Relaxed structures from a DFT study of interstitial F in amorphous Ga2O3

They can include metastable forms and reference structures, such as a clean host or a free molecule. Learned potentials proposed many of the starting structures, and made any amorphous part.

A periodic cell (FGa72O108, charge -1), relaxed in r2SCAN:
181
Lattice="12.8654 0 0 0 12.8654 0 0 0 12.8654" pbc="T T T"
O 7.613 4.79 0.01
O 12.624 12.098 0.074
Ga 10.723 6.267 0.176
O 4.945 11.116 0.19
O 6.472 7.149 0.293
Ga 5.879 4.293 0.391
Ga 6.775 11.249 0.421
O 3.436 1.024 0.524
O 12.099 9.313 0.539
O 1.788 6.254 0.616
Ga 6.935 1.352 0.774
Ga 1.92 2.02 0.994
Ga 7.981 6.499 0.989
Ga 2.206 7.998 1.008
Ga 11.267 11.204 1.041
O 2.557 3.823 1.104
O 9.716 10.096 1.11
Ga 5.313 8.229 1.181
F 2.17 11.695 1.211
Ga 4.082 12.297 1.319
O 8.311 2.378 1.46
O 12.759 4.166 1.466
Ga 11.409 1.453 1.73
O 10.477 12.746 1.845
O 5.756 0.504 1.932
O 0.382 1.475 2.011
O 11.001 6.29 1.975
O 3.73 7.785 1.993
Ga 1.469 5.18 2.099
O 7.587 11.501 2.124
O 5.478 4.067 2.194
O 6.112 9.47 2.236
Ga 12.243 8.942 2.361
O 8.371 5.567 2.532
Ga 8.402 9.885 2.489
O 8.395 8.047 2.627
O 1.135 8.367 2.56
O 10.658 2.862 2.675
O 12.169 10.789 2.723
Ga 11.58 4.641 2.84
O 2.696 2.211 3.042
Ga 3.802 3.707 2.958
O 4.01 11.477 3.028
O 5.891 6.697 3.062
O 3.031 5.393 3.241
Ga 6.79 4.937 3.322
Ga 9.922 6.872 3.437
Ga 6.696 12.739 3.432
Ga 8.973 2.485 3.481
O 0.331 5.407 3.606
Ga 9.788 12.345 3.551
Ga 1.077 1.723 3.708
Ga 4.143 6.924 3.658
O 11.192 8.332 3.747
O 8.427 0.681 3.776
Ga 5.264 9.982 3.795
O 7.388 3.278 3.951
O 9.371 10.596 3.965
Ga 1.991 8.879 4.125
O 10.539 5.22 4.249
Ga 7.306 7.441 4.177
Ga 2.745 11.877 4.241
O 1.217 0.024 4.306
O 3.837 8.852 4.334
Ga 12.701 11.564 4.33
O 11.306 0.106 4.444
O 1.509 10.529 4.662
O 6.176 11.378 4.651
O 5.72 0.937 4.778
O 4.515 3.636 4.772
O 12.818 2.522 4.9
O 9.077 7.589 5.01
O 6.411 8.819 4.961
Ga 6.087 2.644 5.103
O 7.005 5.752 5.056
Ga 10.346 9.437 5.078
O 9.921 2.716 5.309
Ga 0.618 6.135 5.291
O 1.686 7.616 5.408
O 4.121 6.519 5.531
Ga 11.31 1.55 5.62
O 11.82 10.547 5.65
Ga 10.574 4.473 5.909
Ga 3.653 4.797 5.936
O 3.577 12.13 5.881
O 1.758 4.703 5.963
Ga 5.439 12.425 6.043
Ga 0.706 3.297 6.448
O 12.035 6.335 6.398
O 6.781 3.29 6.636
Ga 7.548 4.998 6.617
Ga 3.25 7.749 6.664
O 9.318 5.416 6.84
Ga 6.411 8.834 6.758
O 9.82 9.181 6.824
Ga 9.305 7.326 6.923
O 11.846 3.642 7.03
O 8.851 11.952 7.138
O 1.505 1.831 7.17
Ga 2.523 11.348 7.192
O 11.586 0.739 7.303
O 2.943 9.535 7.256
Ga 12.407 10.466 7.388
O 7.532 7.588 7.495
O 5.997 10.442 7.515
O 6.249 0.109 7.557
O 4.175 4.594 7.675
O 0.812 11.814 7.665
O 4.976 8.049 7.765
O 0.169 8.797 7.837
O 2.366 6.91 8.125
Ga 12.104 7.078 8.129
Ga 10.125 12.743 8.069
Ga 5.774 3.596 8.212
Ga 7.426 11.573 8.222
O 4.636 2.073 8.274
Ga 2.876 2.349 8.333
O 6.796 5.188 8.297
Ga 0.283 0.818 8.556
O 10.345 7.53 8.585
O 3.661 11.694 8.603
Ga 4.405 9.857 8.672
O 11.022 10.91 8.685
Ga 6.146 6.833 8.772
Ga 9.844 9.334 8.777
Ga 11.612 3.846 8.918
Ga 1.667 8.455 9.018
O 2.119 3.858 9.065
Ga 5.972 0.918 9.242
Ga 3.138 5.495 9.164
O 12.4 5.516 9.151
O 8.191 9.997 9.242
O 9.865 3.881 9.263
O 6.917 2.551 9.358
O 9.585 0.889 9.481
O 12.69 2.462 9.505
O 2.056 1.094 9.559
Ga 8.752 2.581 9.702
O 4.771 6.104 9.882
O 3.055 9.198 9.885
O 7.264 12.512 9.877
O 0.339 7.773 10.109
Ga 3.189 12.593 10.114
O 12.393 12.829 10.136
O 5.296 10.221 10.314
O 6.723 7.648 10.373
Ga 6.94 9.478 10.52
O 4.683 0.696 10.645
Ga 1.397 2.901 10.599
Ga 11.431 11.232 10.55
O 2.266 5.89 10.84
Ga 0.395 5.992 10.768
O 10.492 9.265 10.919
O 0.092 10.291 11.021
Ga 8.674 0.15 11.109
O 3.148 3.247 11.42
O 8.669 2.14 11.522
O 0.333 4.241 11.486
Ga 5.355 6.886 11.519
O 2.7 11.514 11.461
Ga 12.256 8.639 11.552
Ga 3.765 9.886 11.57
O 10.121 11.944 11.626
Ga 12.425 0.718 11.808
Ga 4.262 1.902 11.962
O 12.111 6.816 12.061
O 1.037 1.782 12.155
O 7.605 9.882 12.213
O 4.494 8.347 12.316
Ga 2.845 4.948 12.363
Ga 9.35 9.221 12.398
O 4.644 5.395 12.513
Ga 1.207 10.96 12.466
O 7.459 12.82 12.57
O 5.84 2.539 12.656
Ga 12.059 3.614 12.724
O 10.391 4.462 12.686
O 2.101 9.344 12.687
O 11.321 1.901 12.771
O 9.273 7.363 12.798
Ga 8.858 3.394 12.853

A periodic cell (FGa72O108, charge -1), relaxed in HSE06:
181
Lattice="12.8654 0 0 0 12.8654 0 0 0 12.8654" pbc="T T T"
O 7.603 4.796 0.043
O 12.628 12.093 0.072
Ga 10.703 6.264 0.18
O 4.955 11.134 0.182
O 6.452 7.146 0.302
Ga 5.871 4.293 0.407
Ga 6.779 11.249 0.417
O 3.436 1.028 0.529
O 1.78 6.254 0.62
O 12.121 9.309 0.563
Ga 6.936 1.348 0.766
Ga 1.918 2.027 0.979
Ga 7.965 6.525 1.005
Ga 2.196 7.998 1.014
O 2.542 3.826 1.104
O 9.741 10.11 1.102
Ga 11.305 11.195 1.067
Ga 5.292 8.238 1.171
F 2.176 11.691 1.196
Ga 4.088 12.297 1.316
O 8.308 2.376 1.452
O 12.747 4.169 1.46
Ga 11.419 1.46 1.722
O 5.772 0.493 1.927
O 10.518 12.743 1.866
O 0.39 1.491 2.007
O 10.981 6.277 1.978
O 3.723 7.758 1.976
Ga 1.467 5.175 2.096
O 7.586 11.479 2.121
O 5.473 4.074 2.208
O 6.076 9.475 2.221
Ga 12.252 8.931 2.377
Ga 8.446 9.896 2.484
O 8.36 5.604 2.552
O 8.381 8.071 2.624
O 1.141 8.367 2.577
O 10.657 2.854 2.675
O 12.182 10.773 2.746
Ga 11.581 4.642 2.836
Ga 3.801 3.712 2.977
O 4.005 11.492 3.026
O 2.695 2.227 3.05
O 5.886 6.696 3.07
O 3.028 5.391 3.241
Ga 6.786 4.948 3.332
Ga 9.906 6.851 3.439
Ga 6.706 12.729 3.424
Ga 8.969 2.474 3.461
O 0.333 5.403 3.601
Ga 9.811 12.35 3.56
Ga 1.084 1.718 3.703
Ga 4.139 6.925 3.652
O 11.175 8.324 3.738
O 8.437 0.672 3.756
Ga 5.262 9.981 3.785
O 7.402 3.289 3.948
O 9.397 10.603 3.962
Ga 1.998 8.882 4.138
Ga 7.296 7.451 4.168
Ga 2.751 11.884 4.242
O 1.219 0.018 4.286
O 10.546 5.205 4.252
O 3.838 8.845 4.3
Ga 12.716 11.551 4.348
O 11.314 0.078 4.479
O 6.158 11.386 4.644
O 1.527 10.533 4.67
O 5.75 0.949 4.77
O 4.516 3.64 4.783
O 12.827 2.501 4.907
O 9.064 7.566 4.996
O 6.407 8.824 4.963
Ga 6.097 2.658 5.095
O 6.986 5.759 5.061
Ga 10.365 9.438 5.068
O 9.927 2.687 5.306
Ga 0.627 6.134 5.283
O 1.686 7.62 5.416
O 4.099 6.524 5.53
Ga 11.322 1.536 5.623
O 11.849 10.513 5.663
Ga 10.545 4.435 5.897
Ga 3.651 4.803 5.941
O 3.577 12.154 5.879
O 1.755 4.698 5.96
Ga 5.435 12.45 6.023
Ga 0.701 3.297 6.444
O 12.05 6.358 6.381
O 6.778 3.303 6.629
Ga 7.533 5.015 6.619
Ga 3.246 7.746 6.68
O 9.309 5.407 6.824
Ga 6.41 8.821 6.758
O 9.783 9.181 6.787
Ga 9.294 7.318 6.901
O 11.847 3.664 7.023
O 1.501 1.843 7.178
O 2.993 9.545 7.223
Ga 2.541 11.345 7.189
O 8.855 11.949 7.17
O 11.588 0.741 7.312
Ga 12.435 10.455 7.404
O 7.531 7.576 7.489
O 6.015 10.418 7.535
O 6.233 0.093 7.553
O 4.171 4.596 7.677
O 0.828 11.805 7.656
O 4.983 8.035 7.768
O 0.181 8.787 7.879
O 2.373 6.911 8.143
Ga 12.098 7.077 8.1
Ga 10.126 12.756 8.08
Ga 5.769 3.596 8.201
Ga 7.416 11.57 8.228
O 4.633 2.076 8.266
Ga 2.873 2.339 8.341
O 6.783 5.189 8.296
O 10.349 7.557 8.547
Ga 0.283 0.826 8.563
O 3.666 11.689 8.603
Ga 9.828 9.353 8.716
Ga 4.417 9.856 8.661
O 11.031 10.895 8.677
Ga 6.139 6.83 8.78
Ga 11.62 3.864 8.913
O 2.138 3.847 9.08
O 12.399 5.542 9.149
Ga 1.667 8.427 9.062
Ga 5.97 0.925 9.23
Ga 3.139 5.488 9.175
O 6.916 2.555 9.341
O 9.877 3.883 9.27
O 8.197 9.995 9.251
O 9.565 0.908 9.47
O 12.697 2.475 9.489
O 2.053 1.082 9.554
Ga 8.748 2.597 9.7
O 4.765 6.105 9.89
O 3.059 9.209 9.867
O 7.256 12.524 9.869
Ga 3.193 12.589 10.108
O 12.378 12.833 10.13
O 0.367 7.782 10.176
O 5.302 10.202 10.309
O 6.721 7.64 10.376
Ga 6.945 9.466 10.522
Ga 11.422 11.219 10.55
O 4.674 0.714 10.632
Ga 1.388 2.909 10.604
O 2.252 5.865 10.846
Ga 0.381 5.995 10.782
O 10.507 9.272 10.948
O 0.085 10.298 11.035
Ga 8.667 0.16 11.097
O 3.134 3.238 11.441
O 2.706 11.503 11.447
O 8.655 2.156 11.515
O 0.297 4.236 11.469
Ga 5.353 6.882 11.523
Ga 12.253 8.644 11.577
Ga 3.765 9.879 11.553
O 10.114 11.964 11.593
Ga 12.42 0.709 11.806
Ga 4.26 1.901 11.965
O 1.029 1.778 12.147
O 12.086 6.813 12.068
O 7.612 9.882 12.211
O 4.497 8.35 12.303
Ga 2.846 4.947 12.37
Ga 9.354 9.228 12.401
O 4.643 5.384 12.51
Ga 1.216 10.955 12.457
O 7.467 12.82 12.568
O 5.831 2.54 12.67
Ga 12.042 3.619 12.723
O 10.375 4.461 12.693
O 2.107 9.341 12.691
O 11.327 1.899 12.77
Ga 8.841 3.402 12.85
O 9.263 7.372 12.818
